Relaxed structures from a DFT study of COS adsorbed on hydroxylated monoclinic ZrO2(-111), with 4.5 bridging OH per nm²

They can include metastable forms and reference structures, such as a clean host or a free molecule. Learned potentials proposed many of the starting structures, and made any amorphous part.

A slab (CH12O79SZr36), relaxed in r2SCAN+rVV10 with the first 45 atoms held:
129
Lattice="11.9703 0 0 -4.9808 11.1149 0 0 0 27" pbc="T T F"
H 0.136 2.003 5.001
H 6.455 5.707 5.001
H 0.808 9.414 5
H 7.439 2.711 5.131
H 1.79 6.416 5.131
H -3.862 10.115 5.135
O -0.314 2.757 5.399
O 6.005 6.461 5.4
O 0.357 10.167 5.4
O 7.946 3.331 5.665
O 2.297 7.037 5.664
O -3.355 10.739 5.665
O 10.665 0.424 6.316
O 5.014 4.129 6.315
O -0.636 7.834 6.316
O 4.149 0.677 6.63
O 8.146 0.699 6.563
Zr 9.684 2.355 6.648
O -1.501 4.382 6.631
O 2.496 4.404 6.561
Zr 4.033 6.059 6.648
O -3.155 8.109 6.562
O 4.819 8.087 6.63
Zr -1.617 9.764 6.647
Zr 3.741 2.632 7.046
Zr -1.91 6.337 7.046
Zr 4.411 10.042 7.046
Zr 6.226 0.108 7.101
Zr 0.575 3.813 7.1
Zr 6.894 7.518 7.101
O 1.75 2.014 7.175
O 8.07 5.719 7.178
O 2.42 9.424 7.178
Zr 0.501 0.4 7.405
Zr 6.821 4.106 7.405
Zr 1.17 7.811 7.405
O 5.89 2.14 7.743
O 0.24 5.845 7.743
O 6.559 9.55 7.743
O -0.659 2.231 8.026
O 5.661 5.936 8.027
O 0.011 9.641 8.027
O 8.57 3.07 8.241
O 2.919 6.775 8.241
O -2.731 10.48 8.24
O 3.788 3.01 8.972
O -1.863 6.691 8.995
O 4.471 10.426 8.993
O 6.687 0.18 9.316
O 1.015 3.905 9.306
O 7.357 7.584 9.334
O 0.24 0.312 9.544
O 6.572 4.025 9.541
O 0.915 7.73 9.544
Zr 5.561 2.027 9.838
Zr -0.095 5.737 9.841
Zr 6.227 9.441 9.861
O 4.25 0.468 10.04
O 4.925 7.871 10.028
O -1.407 4.166 10.081
Zr -0.273 2.334 10.166
Zr 6.04 6.031 10.178
Zr 0.394 9.745 10.165
Zr -2.681 10.96 10.247
Zr 8.617 3.529 10.289
Zr 2.971 7.273 10.257
O 9.758 1.724 10.448
O 4.079 5.454 10.387
O -1.573 9.127 10.389
Zr 8.446 0.148 10.601
Zr 2.772 3.885 10.554
Zr -2.878 7.561 10.594
O 1.783 1.878 10.858
O 8.108 5.529 10.943
O 2.464 9.297 10.902
O 7.303 1.984 11.07
O 1.641 5.711 11.102
O -3.996 9.401 11.111
O 4.55 2.995 11.374
O -1.094 6.618 11.444
O 5.226 10.276 11.464
O -0.218 2.81 12.208
O 6.081 6.465 12.216
O 0.413 10.119 12.18
O 3.318 7.347 12.392
O -2.32 11.067 12.381
O 8.936 3.579 12.583
O 2.443 3.752 12.648
O 8.189 0.076 12.725
O -3.221 7.451 12.692
Zr 1.542 1.759 13.006
Zr 2.162 9.2 13.041
Zr 7.817 5.452 13.079
O 0.249 0.162 13.26
O 5.634 1.414 13.318
Zr 4.527 3.249 13.33
Zr 2.15 5.806 13.312
Zr -3.542 9.493 13.314
Zr 7.565 2.009 13.378
Zr -1.068 7.014 13.375
O 0.948 7.606 13.368
O 6.55 3.848 13.469
Zr 5.294 10.552 13.464
Zr -1.188 3.732 13.768
O 4.164 5.222 13.758
O 0.182 5.253 13.78
Zr 4.952 7.206 13.809
O -1.482 8.94 13.783
O 6.494 8.867 13.811
Zr -0.701 10.955 13.765
O 9.883 1.622 14.054
O 3.302 1.771 14.147
O -2.332 5.502 14.133
O 3.983 9.1 14.107
O 0.555 2.666 14.635
O 1.094 10.152 14.719
O 6.69 6.289 14.779
O 3.032 6.805 15.049
O -2.679 10.536 15.015
H 1.604 10.88 15.142
O 7.348 1.454 15.31
H 1.832 0.141 15.449
C 10.13 1.43 15.368
H 7.189 6.817 15.409
H 2.597 7.562 15.457
H 0.734 2.67 15.577
O 10.375 0.266 15.707
H 7.842 1.749 16.08
S 10.08 2.886 16.288

A slab (CH12O79SZr36), relaxed in r2SCAN+rVV10 with the first 45 atoms held:
129
Lattice="11.9703 0 0 -4.9808 11.1149 0 0 0 27" pbc="T T F"
H 0.136 2.003 5.001
H 6.455 5.707 5.001
H 0.808 9.414 5
H 7.439 2.711 5.131
H 1.79 6.416 5.131
H -3.862 10.115 5.135
O -0.314 2.757 5.399
O 6.005 6.461 5.4
O 0.357 10.167 5.4
O 7.946 3.331 5.665
O 2.297 7.037 5.664
O -3.355 10.739 5.665
O 10.665 0.424 6.316
O 5.014 4.129 6.315
O -0.636 7.834 6.316
O 4.149 0.677 6.63
O 8.146 0.699 6.563
Zr 9.684 2.355 6.648
O -1.501 4.382 6.631
O 2.496 4.404 6.561
Zr 4.033 6.059 6.648
O -3.155 8.109 6.562
O 4.819 8.087 6.63
Zr -1.617 9.764 6.647
Zr 3.741 2.632 7.046
Zr -1.91 6.337 7.046
Zr 4.411 10.042 7.046
Zr 6.226 0.108 7.101
Zr 0.575 3.813 7.1
Zr 6.894 7.518 7.101
O 1.75 2.014 7.175
O 8.07 5.719 7.178
O 2.42 9.424 7.178
Zr 0.501 0.4 7.405
Zr 6.821 4.106 7.405
Zr 1.17 7.811 7.405
O 5.89 2.14 7.743
O 0.24 5.845 7.743
O 6.559 9.55 7.743
O -0.659 2.231 8.026
O 5.661 5.936 8.027
O 0.011 9.641 8.027
O 8.57 3.07 8.241
O 2.919 6.775 8.241
O -2.731 10.48 8.24
O 3.79 3.011 8.972
O -1.863 6.694 8.994
O 4.471 10.427 8.994
O 6.689 0.182 9.316
O 1.016 3.905 9.304
O 7.357 7.584 9.334
O 0.24 0.313 9.544
O 6.573 4.024 9.542
O 0.915 7.73 9.544
Zr 5.562 2.027 9.839
Zr -0.095 5.738 9.841
Zr 6.225 9.442 9.864
O 4.25 0.468 10.036
O 4.924 7.871 10.027
O -1.408 4.167 10.075
Zr -0.271 2.334 10.162
Zr 6.04 6.032 10.177
Zr 0.394 9.747 10.165
Zr -2.681 10.96 10.248
Zr 8.618 3.53 10.289
Zr 2.971 7.273 10.257
O 4.081 5.453 10.388
O -1.572 9.128 10.391
O 9.759 1.725 10.45
Zr 8.449 0.148 10.604
Zr 2.772 3.885 10.555
Zr -2.879 7.562 10.593
O 1.783 1.878 10.858
O 8.109 5.531 10.942
O 2.463 9.297 10.902
O 7.304 1.985 11.075
O 1.641 5.71 11.1
O -3.996 9.402 11.109
O 4.549 2.988 11.378
O -1.096 6.617 11.445
O 5.225 10.275 11.47
O -0.21 2.827 12.198
O 6.083 6.471 12.214
O 0.414 10.132 12.179
O 3.317 7.344 12.389
O -2.318 11.069 12.38
O 8.941 3.582 12.582
O 2.445 3.755 12.649
O 8.187 0.078 12.726
O -3.219 7.453 12.693
Zr 1.544 1.76 13.006
Zr 2.161 9.203 13.038
Zr 7.819 5.454 13.079
O 0.247 0.168 13.241
O 5.638 1.421 13.345
Zr 4.527 3.252 13.333
Zr 2.151 5.809 13.31
Zr -3.548 9.495 13.313
Zr 7.567 2.01 13.38
Zr -1.071 7.019 13.376
O 0.946 7.612 13.366
O 6.552 3.852 13.457
Zr 5.291 10.559 13.479
Zr -1.176 3.74 13.75
O 4.166 5.225 13.76
O 0.18 5.264 13.768
Zr 4.954 7.208 13.806
O -1.482 8.945 13.787
O 6.496 8.869 13.816
Zr -0.705 10.957 13.766
O 9.886 1.585 14.048
O 3.3 1.77 14.145
O -2.331 5.501 14.138
O 3.981 9.096 14.097
O 0.563 2.697 14.635
O 1.094 10.157 14.72
O 6.691 6.29 14.777
O 3.03 6.808 15.047
O -2.696 10.537 15.014
H 1.605 10.896 15.118
O 7.381 1.492 15.32
C 10.142 1.72 15.364
H 7.191 6.815 15.409
H 1.797 0.124 15.459
H 2.592 7.565 15.453
H 0.688 2.58 15.579
O 10.149 2.925 15.748
H 7.938 1.478 16.101
S 10.467 0.303 16.213

A slab (CH12O79SZr36), relaxed in r2SCAN+rVV10 with the first 45 atoms held:
129
Lattice="11.9703 0 0 -4.9808 11.1149 0 0 0 27" pbc="T T F"
H 0.136 2.003 5.001
H 6.455 5.707 5.001
H 0.808 9.414 5
H 7.439 2.711 5.131
H 1.79 6.416 5.131
H -3.862 10.115 5.135
O -0.314 2.757 5.399
O 6.005 6.461 5.4
O 0.357 10.167 5.4
O 7.946 3.331 5.665
O 2.297 7.037 5.664
O -3.355 10.739 5.665
O 10.665 0.424 6.316
O 5.014 4.129 6.315
O -0.636 7.834 6.316
O 4.149 0.677 6.63
O 8.146 0.699 6.563
Zr 9.684 2.355 6.648
O -1.501 4.382 6.631
O 2.496 4.404 6.561
Zr 4.033 6.059 6.648
O -3.155 8.109 6.562
O 4.819 8.087 6.63
Zr -1.617 9.764 6.647
Zr 3.741 2.632 7.046
Zr -1.91 6.337 7.046
Zr 4.411 10.042 7.046
Zr 6.226 0.108 7.101
Zr 0.575 3.813 7.1
Zr 6.894 7.518 7.101
O 1.75 2.014 7.175
O 8.07 5.719 7.178
O 2.42 9.424 7.178
Zr 0.501 0.4 7.405
Zr 6.821 4.106 7.405
Zr 1.17 7.811 7.405
O 5.89 2.14 7.743
O 0.24 5.845 7.743
O 6.559 9.55 7.743
O -0.659 2.231 8.026
O 5.661 5.936 8.027
O 0.011 9.641 8.027
O 8.57 3.07 8.241
O 2.919 6.775 8.241
O -2.731 10.48 8.24
O 3.796 3.013 8.989
O -1.853 6.717 8.988
O 4.467 10.423 8.988
O 6.685 0.197 9.318
O 1.037 3.901 9.32
O 7.355 7.605 9.317
O 0.241 0.315 9.546
O 6.562 4.02 9.546
O 0.911 7.724 9.546
Zr 5.56 2.032 9.846
Zr -0.087 5.735 9.845
Zr 6.231 9.44 9.844
O 4.246 0.463 10.012
O -1.403 4.169 10.011
O 4.915 7.874 10.01
Zr -0.282 2.34 10.171
Zr 6.036 6.045 10.17
Zr 0.386 9.75 10.169
Zr 8.62 3.557 10.262
Zr 2.969 7.262 10.262
Zr -2.682 10.967 10.262
O 9.742 1.725 10.42
O 4.091 5.431 10.42
O -1.56 9.136 10.418
Zr 8.424 0.159 10.583
Zr 2.777 3.862 10.591
Zr -2.876 7.569 10.584
O 1.776 1.875 10.886
O 8.098 5.58 10.883
O 2.444 9.286 10.883
O 7.303 1.996 11.111
O 1.652 5.699 11.117
O -3.999 9.403 11.111
O 4.54 2.88 11.445
O -1.109 6.589 11.441
O 5.207 10.288 11.44
O -0.229 2.833 12.197
O 6.098 6.545 12.193
O 0.441 10.239 12.197
O 8.998 3.663 12.396
O 3.34 7.372 12.395
O -2.305 11.069 12.395
O 8.095 0.049 12.687
O 2.441 3.75 12.695
O -3.205 7.459 12.689
Zr 1.525 1.78 13.027
Zr 7.848 5.487 13.021
Zr 2.194 9.192 13.023
O 0.267 0.174 13.247
Zr 7.769 2.085 13.322
O 6.591 3.884 13.257
Zr 2.114 5.789 13.329
O 0.941 7.587 13.274
Zr -3.536 9.495 13.326
Zr 4.607 3.259 13.39
Zr -1.05 6.964 13.38
Zr 5.269 10.672 13.377
O 9.833 1.514 13.8
Zr -1.345 3.542 13.79
O 4.185 5.229 13.764
Zr 4.969 7.252 13.781
O -1.463 8.925 13.799
Zr -0.682 10.948 13.787
O 5.848 1.483 13.854
O 0.186 5.196 13.856
O 6.512 8.902 13.869
O 3.323 1.759 14.119
O -2.329 5.47 14.121
O 3.992 9.176 14.117
O 0.384 2.554 14.759
O 6.709 6.266 14.765
O 1.062 9.977 14.767
O 8.646 3.144 15.036
O 3.027 6.839 15.038
O -2.659 10.549 15.031
H 0.898 3.144 15.321
H 7.218 6.9 15.282
H 1.572 10.613 15.278
H 1.865 0.185 15.426
H 8.213 3.921 15.409
H 2.578 7.591 15.44
C 3.572 3.859 16.535
O 2.429 4.046 16.498
S 5.107 3.594 16.574

A slab (CH12O79SZr36), relaxed in r2SCAN+rVV10 with the first 45 atoms held:
129
Lattice="11.9703 0 0 -4.9808 11.1149 0 0 0 27" pbc="T T F"
H 0.136 2.003 5.001
H 6.455 5.707 5.001
H 0.808 9.414 5
H 7.439 2.711 5.131
H 1.79 6.416 5.131
H -3.862 10.115 5.135
O -0.314 2.757 5.399
O 6.005 6.461 5.4
O 0.357 10.167 5.4
O 7.946 3.331 5.665
O 2.297 7.037 5.664
O -3.355 10.739 5.665
O 10.665 0.424 6.316
O 5.014 4.129 6.315
O -0.636 7.834 6.316
O 4.149 0.677 6.63
O 8.146 0.699 6.563
Zr 9.684 2.355 6.648
O -1.501 4.382 6.631
O 2.496 4.404 6.561
Zr 4.033 6.059 6.648
O -3.155 8.109 6.562
O 4.819 8.087 6.63
Zr -1.617 9.764 6.647
Zr 3.741 2.632 7.046
Zr -1.91 6.337 7.046
Zr 4.411 10.042 7.046
Zr 6.226 0.108 7.101
Zr 0.575 3.813 7.1
Zr 6.894 7.518 7.101
O 1.75 2.014 7.175
O 8.07 5.719 7.178
O 2.42 9.424 7.178
Zr 0.501 0.4 7.405
Zr 6.821 4.106 7.405
Zr 1.17 7.811 7.405
O 5.89 2.14 7.743
O 0.24 5.845 7.743
O 6.559 9.55 7.743
O -0.659 2.231 8.026
O 5.661 5.936 8.027
O 0.011 9.641 8.027
O 8.57 3.07 8.241
O 2.919 6.775 8.241
O -2.731 10.48 8.24
O 3.796 3.002 8.995
O -1.842 6.729 8.985
O 4.46 10.432 8.986
O 6.688 0.199 9.319
O 1.04 3.896 9.324
O 7.345 7.601 9.309
O 0.246 0.323 9.544
O 6.562 4.017 9.547
O 0.911 7.721 9.541
Zr 5.566 2.029 9.848
Zr -0.089 5.734 9.857
Zr 6.207 9.453 9.861
O 4.247 0.463 10.021
O -1.405 4.178 10.002
O 4.911 7.868 10.023
Zr 0.402 9.744 10.134
Zr -0.279 2.339 10.177
Zr 6.039 6.043 10.163
Zr 8.622 3.565 10.255
Zr 2.969 7.25 10.258
Zr -2.681 10.965 10.267
O 9.744 1.743 10.418
O 4.084 5.421 10.408
O -1.543 9.142 10.44
Zr 8.45 0.157 10.609
Zr 2.775 3.854 10.598
Zr -2.875 7.569 10.56
O 1.787 1.862 10.904
O 8.1 5.597 10.871
O 2.45 9.279 10.877
O 7.311 1.998 11.122
O 1.646 5.692 11.12
O -3.994 9.398 11.065
O 5.191 10.305 11.447
O 4.547 2.877 11.459
O -1.107 6.602 11.459
O -0.207 2.882 12.186
O 6.081 6.479 12.189
O 0.473 10.275 12.159
O 8.981 3.713 12.385
O 3.329 7.348 12.392
O -2.324 11.043 12.455
O 8.084 0.039 12.722
O 2.444 3.743 12.71
O -3.183 7.484 12.671
Zr 1.511 1.77 13.045
Zr 7.829 5.496 13.02
Zr 2.234 9.173 13.017
O 0.247 0.17 13.151
O 0.903 7.625 13.242
Zr 7.789 2.11 13.309
O 6.587 3.887 13.303
Zr 2.09 5.788 13.331
Zr -3.622 9.464 13.273
Zr 4.59 3.256 13.401
Zr -1.077 7.034 13.4
Zr 5.247 10.69 13.466
O 6.437 8.828 13.629
O 9.83 1.584 13.67
Zr -0.569 10.975 13.686
O 5.854 1.49 13.85
Zr -1.349 3.592 13.764
O 4.175 5.209 13.806
Zr 4.96 7.241 13.773
O 0.16 5.251 13.859
O -1.56 9.052 13.977
O 3.326 1.704 14.127
O -2.337 5.518 14.113
O 3.97 9.141 14.13
O 0.351 2.563 14.744
O 1.083 9.969 14.742
O 6.716 6.31 14.761
O 8.703 3.154 15.029
O 2.952 6.83 15.023
H 7.227 6.933 15.292
H 1.603 10.576 15.278
H 0.857 3.007 15.431
H 8.254 3.899 15.445
H 2.502 7.58 15.429
O 5.899 10.851 15.619
S -3.504 10.128 15.865
C 6.954 10.857 16.267
O -0.03 0.359 17.457
H 11.054 0.738 17.567

A slab (H12O78Zr36), relaxed in r2SCAN+rVV10 with the first 45 atoms held:
126
Lattice="11.9703 0 0 -4.9808 11.1149 0 0 0 27" pbc="T T F"
H 0.136 2.003 5.001
H 6.455 5.707 5.001
H 0.808 9.414 5
H 7.439 2.711 5.131
H 1.79 6.416 5.131
H -3.862 10.115 5.135
O -0.314 2.757 5.399
O 6.005 6.461 5.4
O 0.357 10.167 5.4
O 7.946 3.331 5.665
O 2.297 7.037 5.664
O -3.355 10.739 5.665
O 10.665 0.424 6.316
O 5.014 4.129 6.315
O -0.636 7.834 6.316
O 4.149 0.677 6.63
O 8.146 0.699 6.563
Zr 9.684 2.355 6.648
O -1.501 4.382 6.631
O 2.496 4.404 6.561
Zr 4.033 6.059 6.648
O -3.155 8.109 6.562
O 4.819 8.087 6.63
Zr -1.617 9.764 6.647
Zr 3.741 2.632 7.046
Zr -1.91 6.337 7.046
Zr 4.411 10.042 7.046
Zr 6.226 0.108 7.101
Zr 0.575 3.813 7.1
Zr 6.894 7.518 7.101
O 1.75 2.014 7.175
O 8.07 5.719 7.178
O 2.42 9.424 7.178
Zr 0.501 0.4 7.405
Zr 6.821 4.106 7.405
Zr 1.17 7.811 7.405
O 5.89 2.14 7.743
O 0.24 5.845 7.743
O 6.559 9.55 7.743
O -0.659 2.231 8.026
O 5.661 5.936 8.027
O 0.011 9.641 8.027
O 8.57 3.07 8.241
O 2.919 6.775 8.241
O -2.731 10.48 8.24
O 3.787 3.014 8.979
O -1.862 6.699 9.001
O 4.476 10.427 8.989
O 6.677 0.18 9.302
O 1.027 3.906 9.307
O 7.36 7.594 9.336
O 0.245 0.308 9.541
O 6.567 4.03 9.541
O 0.91 7.723 9.547
Zr 5.558 2.03 9.841
Zr -0.097 5.734 9.848
Zr 6.23 9.441 9.86
O 4.25 0.465 10.043
O -1.407 4.165 10.046
O 4.922 7.882 10.028
Zr -0.268 2.327 10.126
Zr 6.039 6.04 10.179
Zr 0.391 9.741 10.169
Zr 8.61 3.538 10.286
Zr 2.968 7.275 10.26
Zr -2.676 10.953 10.257
O 9.761 1.728 10.44
O 4.082 5.455 10.399
O -1.572 9.121 10.402
Zr 8.424 0.165 10.571
Zr 2.777 3.882 10.575
Zr -2.877 7.552 10.614
O 1.792 1.871 10.864
O 8.096 5.548 10.935
O 2.457 9.299 10.885
O 7.295 1.984 11.055
O 1.648 5.71 11.114
O -3.998 9.396 11.129
O 4.558 2.981 11.403
O -1.104 6.586 11.47
O 5.23 10.32 11.459
O -0.179 2.858 12.143
O 6.082 6.496 12.214
O 0.417 10.136 12.187
O 3.328 7.385 12.396
O -2.311 11.068 12.395
O 8.923 3.597 12.489
O 8.141 0.07 12.669
O 2.442 3.749 12.676
O -3.219 7.433 12.727
Zr 1.568 1.766 13.014
Zr 2.169 9.204 13.041
Zr 7.817 5.451 13.081
O 0.248 0.215 13.246
Zr 2.144 5.811 13.322
O 0.938 7.59 13.346
Zr -3.553 9.494 13.33
Zr 7.667 1.991 13.412
Zr 4.569 3.254 13.361
Zr -1.063 6.952 13.414
Zr 5.254 10.734 13.403
O 5.667 1.419 13.455
O 6.594 3.841 13.513
Zr -1.229 3.55 13.659
O 0.209 5.191 13.841
O 4.173 5.243 13.762
Zr 4.963 7.28 13.794
O -1.479 8.903 13.81
Zr -0.684 10.948 13.779
O 6.487 8.956 13.852
O 9.816 1.662 14.007
O -2.329 5.383 14.147
O 3.999 9.211 14.103
O 3.296 1.788 14.161
O 0.433 2.578 14.733
O 1.105 10.123 14.734
O 6.691 6.338 14.771
O 3.054 6.874 15.036
O -2.677 10.553 15.017
H 1.624 10.863 15.128
H 0.96 3.202 15.243
H 1.861 0.191 15.425
O 7.476 1.395 15.358
H 7.197 6.907 15.359
H 2.613 7.626 15.447
H 8.299 1.357 15.852
